Relaxed structures from a DFT study of Fe on Si's site in SiC (P63mc)

They can include metastable forms and reference structures, such as a clean host or a free molecule. Learned potentials proposed many of the starting structures, and made any amorphous part.

A periodic cell (C48FeSi47, charge -2, atomic moments summing to 3.5 μB), relaxed in r2SCAN:
96
Lattice="0 0 10.0772 9.2335 5.3309 0 0 10.6619 0" pbc="T T T"
Fe 0.035 0.02 0.058
C 1.535 2.664 1.883
C 4.615 2.665 1.885
C 3.076 5.329 1.889
C 6.154 5.329 1.886
C 1.541 7.995 1.886
C 4.616 7.996 1.885
C 7.694 7.999 1.885
C 3.074 10.659 1.884
C 6.154 10.661 1.889
C 9.232 10.662 1.885
C 7.691 13.327 1.885
C 9.226 5.326 2.051
Si 3.069 1.773 2.509
Si 1.536 4.437 2.509
Si 4.617 4.444 2.51
Si 7.7 4.446 2.53
Si 3.072 7.108 2.511
Si 6.158 7.104 2.511
Si 9.227 7.091 2.524
Si 1.521 9.777 2.525
Si 4.611 9.774 2.509
Si 7.692 9.769 2.511
Si 6.157 12.439 2.51
Si 9.231 12.444 2.51
C 3.073 1.775 4.409
C 1.537 4.448 4.406
C 4.61 4.439 4.407
C 7.675 4.432 4.434
C 3.08 7.106 4.409
C 6.157 7.105 4.411
C 9.231 7.124 4.432
C 1.551 9.764 4.431
C 4.619 9.77 4.407
C 7.693 9.778 4.408
C 6.149 12.435 4.407
C 9.231 12.442 4.41
Si 1.534 2.672 5.039
Si 4.612 2.663 5.036
Si 3.077 5.332 5.035
Si 6.152 5.325 5.044
Si 9.231 5.329 5.041
Si 1.543 7.997 5.043
Si 4.62 7.994 5.037
Si 7.697 8.001 5.044
Si 3.079 10.655 5.039
Si 6.155 10.661 5.035
Si 9.232 10.667 5.037
Si 7.687 13.328 5.043
C 0 0 6.928
C 1.541 2.678 6.914
C 4.616 2.665 6.923
C 0 5.332 6.924
C 3.079 5.332 6.921
C 6.147 5.329 6.919
C 1.545 7.989 6.92
C 4.618 7.996 6.924
C 7.691 8.005 6.92
C 3.089 10.658 6.914
C 6.156 10.662 6.921
C 7.687 13.321 6.918
Si 1.551 0.896 7.565
Si 0 3.55 7.559
Si 3.078 3.555 7.564
Si 6.16 3.557 7.559
Si 1.541 6.22 7.565
Si 4.619 6.219 7.567
Si 7.689 6.223 7.582
Si -0.001 8.877 7.581
Si 3.075 8.887 7.559
Si 6.157 8.886 7.566
Si 4.618 11.55 7.564
Si 7.695 11.552 7.566
C 7.59 6.289 9.408
C 0.007 8.758 9.408
C 1.662 11.62 9.389
C 0.002 3.556 9.451
C 3.092 3.571 9.455
C 6.16 3.557 9.45
C 1.551 6.195 9.454
C 4.598 6.224 9.457
C 3.079 8.885 9.451
C 6.141 8.908 9.455
C 7.689 11.533 9.456
C 4.641 11.556 9.454
Si 1.547 2.651 10.058
Si 4.622 2.669 10.068
Si 0 5.327 10.068
Si 3.079 5.331 10.074
Si 6.174 5.348 10.058
Si 1.523 7.993 10.06
Si 4.613 8 10.069
Si 7.685 7.985 10.059
Si 3.072 10.675 10.059
Si 6.157 10.664 10.074
Si 7.719 13.335 10.058

A periodic cell (C48FeSi47), relaxed in r2SCAN:
96
Lattice="0 0 10.0772 9.2335 5.3309 0 0 10.6619 0" pbc="T T T"
Si 1.533 2.672 0.007
Si 0.001 5.336 -0.001
Si 3.08 5.332 0.001
Si 6.155 5.323 0.004
Si 1.549 7.999 0.005
Si 4.62 7.995 -0.001
Si 7.702 8.004 0.004
Si 3.08 10.654 0.006
Si 6.157 10.661 0.002
Si 4.614 13.325 0.001
Si 7.688 13.329 0.006
C 1.539 2.67 1.89
C 4.614 2.665 1.889
C 0.002 5.333 1.888
C 3.079 5.332 1.888
C 6.151 5.331 1.889
C 9.232 5.331 1.896
C 1.542 7.993 1.889
C 4.62 7.996 1.887
C 7.696 8.002 1.888
C 3.08 10.659 1.89
C 6.157 10.662 1.889
C 7.689 13.324 1.89
Si 3.075 1.775 2.519
Si 1.54 4.445 2.52
Si 4.613 4.441 2.52
Si 7.684 4.437 2.513
Si 3.08 7.107 2.519
Si 6.157 7.108 2.517
Si 9.232 7.115 2.513
Si 1.543 9.768 2.514
Si 4.618 9.773 2.519
Si 7.694 9.777 2.521
Si 6.151 12.436 2.521
Si 9.231 12.44 2.517
C 0.001 1.777 4.413
C 3.076 1.776 4.413
C 1.541 4.444 4.414
C 4.614 4.442 4.414
C 7.691 4.441 4.412
C 3.08 7.109 4.413
C 6.156 7.11 4.411
C 1.538 9.773 4.413
C 4.617 9.773 4.413
C 7.696 9.776 4.415
C 6.151 12.437 4.415
C 9.232 12.438 4.411
Si 1.54 2.667 5.036
Si 4.615 2.666 5.039
Si 0.003 5.332 5.039
Si 3.078 5.334 5.04
Si 6.154 5.333 5.035
Si 9.231 5.33 5.031
Si 1.539 7.995 5.034
Si 4.619 7.997 5.039
Si 7.696 7.997 5.034
Si 3.078 10.661 5.035
Si 6.157 10.661 5.039
Si 7.693 13.326 5.035
C 0 0 6.92
C 1.54 2.667 6.925
C 4.615 2.664 6.926
C 0.002 5.333 6.926
C 3.078 5.332 6.927
C 6.153 5.329 6.923
C 1.54 7.998 6.923
C 4.617 7.998 6.926
C 7.698 8 6.923
C 3.078 10.66 6.923
C 6.156 10.661 6.927
C 7.691 13.327 6.924
Si 7.696 6.22 7.546
Si 0 8.886 7.548
Si 1.538 0.888 7.551
Si 0.003 3.556 7.557
Si 3.079 3.555 7.557
Si 6.154 3.554 7.557
Si 1.54 6.223 7.558
Si 4.619 6.221 7.557
Si 3.079 8.885 7.557
Si 6.159 8.884 7.556
Si 4.617 11.549 7.556
Si 7.696 11.551 7.556
C 1.551 0.896 9.446
C 7.678 6.231 9.441
C 0.001 8.868 9.443
C 0.002 3.561 9.452
C 3.078 3.553 9.452
C 1.542 6.221 9.452
C 4.618 6.221 9.452
C 3.084 8.883 9.452
C 6.157 8.886 9.45
C 4.617 11.549 9.451
C 7.695 11.549 9.451
C 6.153 14.213 9.453
Fe 9.229 5.331 10.069

A periodic cell (C48FeSi47, atomic moments summing to 1.8 μB), relaxed in r2SCAN:
96
Lattice="0 0 10.0772 9.2335 5.3309 0 0 10.6619 0" pbc="T T T"
Si 1.556 2.693 0.007
Si 3.082 5.346 0.002
Si 1.546 8.006 0.007
Si 4.619 7.995 -0.001
Si 7.706 7.994 0.003
Si 3.085 10.67 0.005
Si 6.157 10.652 0.003
Si 9.231 10.665 0.001
Si 7.666 13.309 0.004
C 1.546 2.677 1.891
C 4.616 2.665 1.886
C 0.002 5.335 1.889
C 3.078 5.335 1.89
C 6.151 5.33 1.883
C 1.544 7.997 1.892
C 4.621 7.997 1.888
C 7.7 7.997 1.888
C 0.017 10.654 1.901
C 3.093 10.665 1.889
C 6.159 10.66 1.89
C 7.69 13.323 1.89
Si 0.01 1.783 2.502
Si 3.079 1.779 2.519
Si 1.54 4.448 2.522
Si 4.613 4.442 2.517
Si 7.686 4.439 2.504
Si -0.001 7.111 2.519
Si 3.082 7.108 2.522
Si 6.159 7.106 2.514
Si 1.562 9.773 2.516
Si 4.622 9.772 2.521
Si 7.696 9.774 2.519
Si 6.151 12.436 2.521
C -0.001 1.774 4.404
C 3.075 1.775 4.412
C 1.536 4.443 4.415
C 4.612 4.439 4.41
C -0.001 7.108 4.415
C 3.077 7.106 4.417
C 6.154 7.107 4.409
C 1.541 9.771 4.416
C 4.618 9.772 4.415
C 7.693 9.774 4.414
C 6.153 12.439 4.415
C 7.696 15.103 4.41
Si 1.538 2.664 5.035
Si 4.612 2.663 5.039
Si 3.076 5.329 5.039
Si 6.152 5.329 5.028
Si 1.539 7.995 5.042
Si 4.617 7.996 5.039
Si 7.694 7.995 5.031
Si 0.003 10.661 5.034
Si 3.08 10.662 5.038
Si 6.154 10.662 5.039
Si 9.232 10.662 5.04
Si 7.693 13.326 5.036
C 0.001 0.001 6.926
C 1.535 2.669 6.923
C 4.612 2.664 6.925
C 3.075 5.332 6.925
C 6.148 5.324 6.914
C 1.533 7.998 6.934
C 4.614 7.995 6.926
C 7.692 7.995 6.922
C 3.076 10.659 6.926
C 6.152 10.661 6.926
C 9.23 10.662 6.928
C 7.689 13.328 6.925
Si 7.686 6.212 7.542
Si 1.544 0.894 7.563
Si 3.075 3.556 7.558
Si 6.149 3.552 7.554
Si 1.536 6.22 7.56
Si 4.615 6.218 7.555
Si 3.077 8.886 7.562
Si 6.154 8.883 7.556
Si 9.232 8.884 7.559
Si 4.614 11.549 7.559
Si 7.691 11.548 7.558
Si 9.223 14.218 7.562
C 6.147 3.551 9.448
C 4.615 6.224 9.449
C 7.651 6.219 9.428
C 6.159 8.879 9.45
C 1.607 0.951 9.454
C 0.005 3.558 9.454
C 3.088 3.579 9.451
C 1.536 6.227 9.454
C 3.083 8.892 9.457
C 4.626 11.549 9.453
C 7.687 11.533 9.451
C 9.193 14.155 9.454
Fe 0.027 10.663 10.042
Si 4.613 2.667 10.075
Si 6.151 5.323 10.074

A periodic cell (C48FeSi47, atomic moments summing to 3.5 μB), relaxed in r2SCAN:
96
Lattice="0 0 10.0772 9.2335 5.3309 0 0 10.6619 0" pbc="T T T"
Fe 0.002 0.004 0.007
Si 1.553 2.683 0.001
Si 4.612 2.666 -0.001
Si 3.081 5.341 0.003
Si 1.546 8.005 0.015
Si 4.618 7.997 0.001
Si 3.081 10.669 0.008
Si 6.159 10.655 0.003
Si 9.232 10.665 -0.001
Si 7.672 13.31 0.006
C 1.547 2.67 1.888
C 0.004 5.33 1.886
C 3.082 5.332 1.889
C 6.163 5.325 1.883
C 1.544 7.995 1.897
C 4.621 7.993 1.889
C 7.705 7.988 1.884
C 3.084 10.659 1.894
C 6.16 10.655 1.888
C 4.619 13.323 1.887
C 7.691 13.318 1.89
C 0.022 10.639 1.978
Si 0.014 1.774 2.519
Si 1.542 4.444 2.519
Si 4.619 4.438 2.515
Si 0.001 7.106 2.52
Si 3.081 7.104 2.523
Si 6.16 7.102 2.514
Si 1.554 9.767 2.539
Si 4.621 9.77 2.52
Si 7.699 9.769 2.516
Si 3.08 12.436 2.52
Si 6.154 12.431 2.52
Si 7.698 15.091 2.522
C 0.001 1.781 4.418
C 3.076 1.775 4.414
C 1.538 4.446 4.411
C 4.613 4.439 4.408
C 7.689 4.438 4.42
C 0 7.109 4.414
C 3.078 7.107 4.417
C 6.156 7.107 4.409
C 1.55 9.767 4.43
C 4.619 9.771 4.414
C 7.696 9.775 4.409
C 6.151 12.435 4.413
Si 1.54 2.67 5.035
Si 4.614 2.664 5.037
Si 0 5.333 5.037
Si 3.078 5.331 5.037
Si 6.15 5.327 5.031
Si 1.54 7.996 5.043
Si 4.617 7.996 5.038
Si 7.695 8 5.031
Si 0.004 10.659 5.031
Si 3.081 10.66 5.043
Si 6.156 10.66 5.037
Si 7.69 13.325 5.034
C 1.536 2.676 6.918
C 4.611 2.667 6.925
C 3.072 5.336 6.924
C 6.142 5.329 6.913
C 9.231 5.339 6.923
C 1.534 8 6.932
C 4.612 8 6.926
C 7.693 8.004 6.915
C 3.08 10.665 6.928
C 6.154 10.663 6.924
C 9.23 10.665 6.924
C 7.684 13.326 6.92
Si 7.68 6.224 7.529
Si 9.218 14.22 7.545
Si 1.54 0.903 7.555
Si 0 3.558 7.552
Si 3.076 3.56 7.556
Si 6.15 3.555 7.551
Si 1.534 6.226 7.558
Si 4.612 6.223 7.555
Si 3.074 8.891 7.56
Si 6.154 8.886 7.553
Si 4.616 11.553 7.559
Si 7.692 11.551 7.556
C 1.606 0.951 9.427
C 0.009 3.561 9.448
C 4.611 6.226 9.45
C 7.632 6.242 9.391
C 6.158 8.881 9.448
C 9.2 14.144 9.435
C 6.148 14.21 9.447
C 3.084 3.574 9.451
C 1.537 6.228 9.453
C 3.079 8.892 9.456
C 4.625 11.549 9.453
C 7.689 11.538 9.451
Si 6.15 5.32 10.072
Si 7.712 8 10.074

A periodic cell (C48FeSi47, charge +2, atomic moments summing to 2 μB), relaxed in r2SCAN:
96
Lattice="0 0 10.0772 9.2335 5.3309 0 0 10.6619 0" pbc="T T T"
Si 1.523 2.704 0.024
Si 4.606 2.66 0.008
Si 0.001 5.345 0.008
Si 3.081 5.332 0.009
Si 6.131 5.301 0.021
Si 1.584 7.99 0.022
Si 4.63 7.989 0.008
Si 7.71 8.037 0.022
Si 3.105 10.628 0.024
Si 6.16 10.663 0.009
Si 7.657 13.322 0.021
C 0.001 0.001 1.867
C 1.543 2.673 1.892
C 4.615 2.664 1.89
C 0.001 5.334 1.89
C 3.078 5.331 1.889
C 6.147 5.332 1.891
C 1.544 7.99 1.892
C 4.62 7.996 1.891
C 7.69 8.004 1.892
C 3.086 10.662 1.892
C 6.156 10.663 1.889
C 7.692 13.32 1.89
Si -0.001 1.825 2.514
Si 3.081 1.78 2.526
Si 4.606 4.437 2.529
Si 7.652 4.418 2.512
Si 1.54 4.454 2.529
Si 0 7.104 2.526
Si 3.087 7.101 2.53
Si 6.151 7.11 2.526
Si 1.579 9.75 2.513
Si 4.627 9.769 2.529
Si 7.693 9.785 2.53
Si 6.146 12.433 2.529
C -0.001 1.774 4.403
C 3.078 1.778 4.414
C 1.539 4.444 4.419
C 4.615 4.441 4.418
C 7.698 4.445 4.401
C 0.001 7.108 4.414
C 3.08 7.107 4.419
C 6.155 7.109 4.414
C 1.536 9.776 4.403
C 4.618 9.773 4.419
C 7.695 9.776 4.419
C 6.154 12.439 4.418
Si 0 0 5.012
Si 1.545 2.668 5.03
Si 4.618 2.666 5.04
Si 0.001 5.332 5.04
Si 3.079 5.331 5.042
Si 6.151 5.335 5.029
Si 1.539 7.992 5.029
Si 4.617 7.997 5.04
Si 7.689 8 5.029
Si 3.083 10.666 5.03
Si 6.157 10.663 5.043
Si 7.697 13.322 5.029
C 1.533 2.664 6.928
C 4.613 2.664 6.926
C 0 5.334 6.926
C 3.077 5.33 6.93
C 6.157 5.327 6.927
C 9.232 5.331 6.904
C 1.542 8.001 6.927
C 4.62 7.995 6.926
C 7.699 7.997 6.927
C 3.074 10.658 6.928
C 6.155 10.663 6.93
C 7.692 13.331 6.927
Si 1.533 0.885 7.513
Si 3.078 3.553 7.549
Si 1.54 6.22 7.55
Si 4.616 6.22 7.55
Si 7.698 6.218 7.513
Si 0.001 8.889 7.513
Si 6.156 8.886 7.549
Si 7.696 11.55 7.55
Si 4.617 11.551 7.549
Si 6.149 3.55 7.551
Si 0 3.563 7.552
Si 3.087 8.881 7.552
C 3.069 3.544 9.447
C 6.146 3.548 9.448
C 0.001 3.568 9.449
C 1.538 6.231 9.447
C 4.624 6.219 9.447
C 7.688 6.227 9.449
C 0.005 8.879 9.449
C 3.091 8.879 9.448
C 6.163 8.879 9.447
C 4.604 11.547 9.447
C 7.699 11.557 9.447
C 1.531 0.883 9.454
Fe 9.226 5.328 10.065

A periodic cell (C48FeSi47, charge -4, atomic moments summing to 2.9 μB), relaxed in r2SCAN:
96
Lattice="0 0 10.0772 9.2335 5.3309 0 0 10.6619 0" pbc="T T T"
Fe 0.065 0.037 0.032
C 1.545 2.676 1.89
C 4.614 2.664 1.885
C 0.002 5.333 1.888
C 3.079 5.335 1.89
C 6.149 5.33 1.888
C 1.542 7.992 1.892
C 4.619 7.997 1.888
C 7.692 8.001 1.891
C 3.09 10.662 1.89
C 6.16 10.661 1.89
C 7.691 13.323 1.888
C 9.227 5.327 2.065
Si 3.067 1.771 2.515
Si 1.54 4.439 2.513
Si 4.615 4.443 2.511
Si 7.712 4.453 2.51
Si 3.072 7.11 2.513
Si 6.16 7.103 2.516
Si 9.232 7.077 2.496
Si 1.511 9.788 2.496
Si 4.614 9.776 2.513
Si 7.693 9.767 2.512
Si 6.155 12.438 2.511
Si 9.231 12.446 2.516
C 3.066 1.77 4.413
C 1.531 4.45 4.409
C 4.603 4.435 4.408
C 7.669 4.428 4.428
C 3.08 7.102 4.41
C 6.156 7.101 4.415
C 9.226 7.126 4.419
C 1.551 9.758 4.42
C 4.62 9.764 4.409
C 7.691 9.779 4.41
C 6.142 12.432 4.408
C 9.227 12.443 4.415
Si 1.524 2.67 5.037
Si 4.605 2.659 5.042
Si 3.072 5.329 5.041
Si 6.15 5.318 5.046
Si 9.23 5.329 5.027
Si 1.544 8 5.045
Si 4.621 7.99 5.042
Si 7.7 7.999 5.044
Si 3.074 10.646 5.037
Si 6.152 10.658 5.04
Si 9.23 10.669 5.042
Si 7.681 13.329 5.045
C 1.533 2.678 6.911
C 4.606 2.659 6.927
C 3.071 5.329 6.926
C 6.137 5.324 6.919
C 9.227 5.328 6.918
C 1.545 7.987 6.919
C 4.619 7.99 6.925
C 7.69 8.007 6.918
C 3.086 10.651 6.91
C 6.15 10.657 6.925
C 9.229 10.668 6.926
C 7.678 13.316 6.919
Si 1.552 0.895 7.558
Si -0.001 3.555 7.555
Si 3.07 3.552 7.568
Si 6.152 3.552 7.555
Si 1.538 6.223 7.572
Si 4.614 6.218 7.571
Si 7.684 6.223 7.569
Si 3.078 8.883 7.555
Si 6.159 8.882 7.572
Si 4.611 11.544 7.568
Si 7.692 11.55 7.571
Si 9.231 14.204 7.569
C 1.694 0.978 9.372
C 0.011 3.571 9.446
C 6.152 3.552 9.448
C 7.572 6.29 9.389
C 0 8.744 9.39
C 3.097 8.886 9.447
C 3.086 3.578 9.461
C 1.558 6.217 9.464
C 4.608 6.226 9.461
C 6.163 8.902 9.464
C 4.642 11.545 9.46
C 7.695 11.541 9.461
Si 1.533 2.641 10.069
Si 4.614 2.664 10.067
Si 0.008 5.336 10.069
Si 3.084 5.34 10.076
Si 6.191 5.339 10.064
Si 1.522 8.033 10.07
Si 4.624 8.002 10.069
Si 7.719 7.963 10.07
Si 3.055 10.669 10.068
Si 6.167 10.663 10.075
Si 7.719 13.355 10.064

A periodic cell (C48FeSi47, charge -3, atomic moments summing to 3.1 μB), relaxed in r2SCAN:
96
Lattice="0 0 10.0772 9.2335 5.3309 0 0 10.6619 0" pbc="T T T"
Fe 0.034 10.673 0.022
Si 6.158 10.661 0
C 1.541 2.667 1.893
C 4.621 2.667 1.886
C 0 5.328 1.889
C 3.076 5.333 1.89
C 6.147 5.334 1.885
C 1.536 7.989 1.887
C 4.613 8 1.884
C 7.688 8.002 1.893
C 3.086 10.665 1.89
C 6.156 10.665 1.891
C 7.697 13.325 1.89
C 9.232 5.329 2.077
Si 3.074 1.775 2.512
Si 1.54 4.437 2.509
Si 4.618 4.448 2.508
Si 7.716 4.46 2.496
Si 3.07 7.11 2.507
Si 6.154 7.104 2.51
Si 9.227 7.076 2.504
Si 1.509 9.786 2.494
Si 4.612 9.778 2.51
Si 7.69 9.77 2.51
Si 6.163 12.442 2.511
Si 9.232 12.442 2.512
C 4.608 4.435 4.408
C 1.535 4.45 4.41
C 0.002 7.113 4.414
C 3.086 7.1 4.407
C 6.16 7.104 4.412
C 9.232 7.136 4.425
C 1.559 9.759 4.423
C 4.625 9.767 4.411
C 7.696 9.781 4.412
C 3.073 12.434 4.414
C 6.148 12.435 4.411
C 7.675 15.09 4.427
Si 0.003 0.002 5.023
Si 1.532 2.671 5.04
Si 0 5.341 5.042
Si 3.078 5.328 5.038
Si 6.156 5.319 5.036
Si 1.552 8 5.039
Si 4.623 7.991 5.037
Si 7.701 8.001 5.043
Si 3.078 10.648 5.038
Si 6.157 10.662 5.039
Si 4.61 13.322 5.04
Si 7.689 13.331 5.041
C 0.002 0.001 6.916
C 1.539 2.678 6.914
C -0.001 5.337 6.928
C 3.075 5.331 6.925
C 6.145 5.323 6.911
C 1.55 7.989 6.914
C 4.622 7.992 6.924
C 7.694 8.008 6.917
C 3.089 10.657 6.913
C 6.157 10.662 6.927
C 4.612 13.323 6.928
C 7.687 13.323 6.916
Si 1.553 0.896 7.57
Si 0 3.553 7.561
Si 3.073 3.553 7.574
Si 1.541 6.225 7.577
Si 4.621 6.215 7.572
Si 7.683 6.223 7.573
Si 0.004 8.873 7.575
Si 3.079 8.884 7.561
Si 6.159 8.884 7.575
Si 4.614 11.544 7.577
Si 7.694 11.557 7.576
Si 6.157 14.215 7.563
C 1.683 0.979 9.378
C 7.555 6.301 9.381
C 3.09 8.885 9.448
C 9.228 8.892 9.449
C 9.232 14.047 9.387
C 3.079 3.575 9.464
C 6.146 3.552 9.45
C 1.55 6.206 9.463
C 4.596 6.218 9.459
C 6.151 8.903 9.463
C 4.635 11.544 9.466
C 7.685 11.534 9.463
Si 1.528 2.642 10.069
Si 4.609 2.665 10.067
Si 0 5.331 10.07
Si 3.077 5.336 10.075
Si 6.191 5.341 10.063
Si 1.516 8.025 10.065
Si 4.617 7.995 10.065
Si 7.699 7.964 10.069
Si 3.047 10.671 10.068
Si 7.715 13.355 10.067

A periodic cell (C48FeSi47, charge -1, atomic moments summing to 4.2 μB), relaxed in r2SCAN:
96
Lattice="0 0 10.0772 9.2335 5.3309 0 0 10.6619 0" pbc="T T T"
Fe 0 0 0.006
Si 3.079 5.332 -0.001
Si 6.157 10.662 -0.001
C 1.538 2.666 1.887
C 4.616 2.665 1.885
C 0 5.333 1.886
C 3.077 5.331 1.888
C 6.155 5.329 1.888
C 1.541 7.998 1.886
C 4.618 7.996 1.886
C 7.696 7.998 1.886
C 3.078 10.661 1.886
C 6.155 10.662 1.888
C 7.693 13.329 1.888
C 0 0.001 2.009
Si 3.073 1.775 2.515
Si 1.537 4.441 2.515
Si 4.616 4.443 2.514
Si 7.699 4.446 2.529
Si -0.001 7.112 2.514
Si 3.076 7.109 2.515
Si 6.158 7.106 2.514
Si 9.232 7.102 2.529
Si 1.533 9.776 2.529
Si 4.614 9.774 2.515
Si 7.694 9.772 2.515
Si 6.155 12.439 2.515
C 3.074 1.775 4.412
C 1.538 4.447 4.41
C 4.613 4.44 4.41
C 7.684 4.437 4.43
C 0 7.11 4.412
C 3.082 7.106 4.41
C 6.157 7.107 4.412
C 9.232 7.12 4.43
C 1.548 9.767 4.43
C 4.62 9.771 4.41
C 7.694 9.779 4.41
C 6.151 12.438 4.41
Si 0 0 5.042
Si 1.537 2.671 5.04
Si 4.613 2.664 5.037
Si 0 5.335 5.037
Si 3.078 5.331 5.035
Si 6.152 5.328 5.04
Si 1.545 7.995 5.04
Si 4.62 7.995 5.037
Si 7.696 8.003 5.04
Si 3.081 10.658 5.04
Si 6.156 10.663 5.036
Si 7.69 13.326 5.04
C -0.001 0 6.933
C 1.54 2.673 6.92
C 4.616 2.665 6.924
C 0 5.332 6.925
C 3.079 5.33 6.922
C 6.148 5.329 6.92
C 1.546 7.989 6.92
C 4.617 7.996 6.925
C 7.691 8.006 6.92
C 3.085 10.659 6.92
C 6.155 10.663 6.922
C 7.689 13.322 6.92
Si 1.55 0.894 7.561
Si 0 3.553 7.557
Si 3.079 3.555 7.56
Si 6.158 3.555 7.557
Si 1.542 6.218 7.561
Si 4.616 6.219 7.561
Si 7.685 6.227 7.56
Si 0.002 8.873 7.56
Si 3.077 8.886 7.557
Si 6.155 8.888 7.561
Si 7.694 11.55 7.561
Si 4.618 11.55 7.56
C 1.638 0.946 9.411
C 7.596 6.277 9.409
C 0.001 8.771 9.41
C 0.001 3.552 9.451
C 3.091 3.568 9.453
C 6.16 3.557 9.451
C 1.547 6.203 9.453
C 4.6 6.224 9.453
C 3.078 8.886 9.451
C 6.145 8.9 9.453
C 7.69 11.534 9.453
C 4.635 11.554 9.453
Si 1.549 2.664 10.069
Si 4.621 2.668 10.072
Si 0 5.327 10.072
Si 6.153 5.341 10.069
Si 1.533 7.989 10.068
Si 4.613 7.999 10.072
Si 7.685 7.995 10.068
Si 3.081 10.671 10.068
Si 7.702 13.32 10.07

A periodic cell (C48FeSi47, charge +1, atomic moments summing to 1 μB), relaxed in r2SCAN:
96
Lattice="0 0 10.0772 9.2335 5.3309 0 0 10.6619 0" pbc="T T T"
Si 1.53 2.695 0.018
Si 4.609 2.664 0.005
Si 0.002 5.342 0.007
Si 3.087 5.335 0.006
Si 6.156 5.315 0.014
Si 1.573 7.993 0.018
Si 4.628 7.995 0.005
Si 7.706 8.026 0.017
Si 3.079 10.643 0.016
Si 6.152 10.665 0.006
Si 7.666 13.324 0.019
C 1.539 2.671 1.894
C 4.614 2.664 1.89
C 0.001 5.336 1.892
C 3.078 5.332 1.89
C 6.148 5.331 1.89
C 1.546 7.99 1.895
C 4.621 7.995 1.89
C 7.693 8.003 1.893
C 0 10.641 1.878
C 3.085 10.662 1.891
C 6.156 10.663 1.89
C 7.69 13.322 1.896
Si 3.077 1.778 2.522
Si 1.539 4.45 2.526
Si 4.609 4.439 2.525
Si 7.665 4.428 2.518
Si -0.001 7.107 2.527
Si 3.086 7.103 2.528
Si 6.155 7.108 2.523
Si 9.231 7.125 2.502
Si 1.567 9.758 2.517
Si 4.623 9.77 2.524
Si 7.693 9.781 2.526
Si 6.147 12.435 2.527
C -0.001 1.77 4.399
C 3.077 1.776 4.413
C 1.537 4.443 4.418
C 4.612 4.44 4.416
C 0 7.109 4.419
C 3.079 7.107 4.421
C 6.155 7.106 4.414
C 1.539 9.772 4.411
C 4.619 9.772 4.416
C 7.695 9.775 4.417
C 6.154 12.439 4.419
C 7.694 15.102 4.411
Si 1.54 2.664 5.031
Si 4.616 2.665 5.041
Si 0 5.332 5.043
Si 3.077 5.33 5.043
Si 6.151 5.331 5.033
Si 1.54 7.993 5.04
Si 4.618 7.996 5.041
Si 7.693 7.997 5.029
Si 0 10.658 5.021
Si 3.083 10.662 5.033
Si 6.157 10.662 5.043
Si 7.695 13.324 5.041
C -0.001 -0.001 6.91
C 1.535 2.666 6.925
C 4.614 2.666 6.928
C 0 5.334 6.93
C 3.078 5.333 6.931
C 6.155 5.328 6.924
C 1.538 8.002 6.936
C 4.619 7.997 6.928
C 7.698 7.997 6.923
C 3.078 10.659 6.925
C 6.156 10.664 6.931
C 7.697 13.332 6.937
Si 7.697 6.218 7.526
Si 0.002 8.895 7.549
Si 1.536 11.547 7.529
Si 0.001 3.559 7.556
Si 3.077 3.555 7.555
Si 6.152 3.553 7.557
Si 1.54 6.221 7.558
Si 4.619 6.22 7.555
Si 3.084 8.885 7.557
Si 6.159 8.886 7.554
Si 4.616 11.551 7.555
Si 7.696 11.551 7.559
C 1.526 0.902 9.444
C 7.7 6.239 9.439
C 6.161 8.886 9.45
C 0.002 3.567 9.452
C 3.075 3.553 9.451
C 6.148 3.553 9.454
C 1.544 6.226 9.454
C 4.631 6.222 9.452
C 0.003 8.872 9.473
C 3.09 8.884 9.453
C 4.599 11.55 9.452
C 7.695 11.552 9.455
Fe 9.229 5.331 10.068

A periodic cell (C48FeSi47, charge +1, atomic moments summing to 2.8 μB), relaxed in r2SCAN:
96
Lattice="0 0 10.0772 9.2335 5.3309 0 0 10.6619 0" pbc="T T T"
Si 1.551 2.694 0.011
Si 4.611 2.662 0.002
Si 3.081 5.34 0.005
Si 6.128 5.308 0.007
Si 1.56 8.003 0.014
Si 4.622 7.992 0.003
Si 7.713 8.013 0.014
Si 3.106 10.657 0.012
Si 6.164 10.657 0.005
Si 9.232 10.669 0.003
Si 7.662 13.309 0.007
C 0.01 0.007 1.903
C 1.548 2.678 1.89
C 4.616 2.665 1.887
C 0.003 5.334 1.889
C 3.079 5.336 1.889
C 6.147 5.33 1.887
C 1.543 7.996 1.89
C 4.62 7.997 1.889
C 7.696 8 1.891
C 3.092 10.664 1.89
C 6.159 10.66 1.889
C 7.69 13.319 1.887
Si 0.01 1.813 2.512
Si 3.081 1.78 2.522
Si 4.609 4.439 2.523
Si 7.668 4.426 2.503
Si 1.542 4.452 2.525
Si 3.084 7.106 2.525
Si 6.155 7.108 2.52
Si 1.574 9.763 2.512
Si 4.626 9.771 2.525
Si 7.696 9.781 2.525
Si 6.148 12.434 2.523
Si 9.232 12.438 2.52
C 0.002 1.775 4.409
C 3.077 1.778 4.413
C 1.538 4.445 4.417
C 4.613 4.441 4.414
C 7.698 4.444 4.405
C 3.076 7.11 4.416
C 6.154 7.108 4.412
C 1.537 9.777 4.408
C 4.617 9.772 4.417
C 7.695 9.772 4.416
C 6.152 12.436 4.414
C 9.232 12.438 4.412
Si 0.002 0.002 5.028
Si 1.544 2.668 5.034
Si 4.615 2.665 5.039
Si 0 5.33 5.04
Si 3.076 5.333 5.04
Si 6.15 5.332 5.029
Si 1.536 7.995 5.033
Si 4.616 7.997 5.04
Si 7.692 7.996 5.033
Si 3.081 10.666 5.034
Si 6.155 10.66 5.04
Si 7.692 13.322 5.029
C 0.002 0 6.923
C 1.536 2.667 6.927
C 4.611 2.663 6.925
C 3.074 5.333 6.926
C 6.151 5.324 6.922
C 1.535 8.001 6.928
C 4.615 7.995 6.926
C 7.697 7.992 6.928
C 3.076 10.66 6.928
C 6.154 10.658 6.926
C 9.231 10.662 6.926
C 7.686 13.326 6.921
Si 1.542 0.892 7.549
Si 7.688 6.211 7.531
Si 9.221 14.213 7.533
Si 6.147 3.549 7.553
Si 0.002 3.557 7.557
Si 3.078 3.557 7.556
Si 1.535 6.221 7.553
Si 4.612 6.22 7.553
Si 3.08 8.885 7.557
Si 6.155 8.881 7.553
Si 4.618 11.549 7.555
Si 7.692 11.546 7.554
C 1.535 6.231 9.449
C 4.613 6.223 9.448
C 7.641 6.214 9.442
C 6.162 8.875 9.449
C 4.627 11.546 9.45
C 7.693 11.541 9.449
C 6.144 14.207 9.448
C 9.198 14.168 9.443
C 1.603 0.93 9.462
C 0.008 3.558 9.453
C 3.082 3.568 9.45
C 3.084 8.889 9.453
Fe 0.015 10.668 10.05
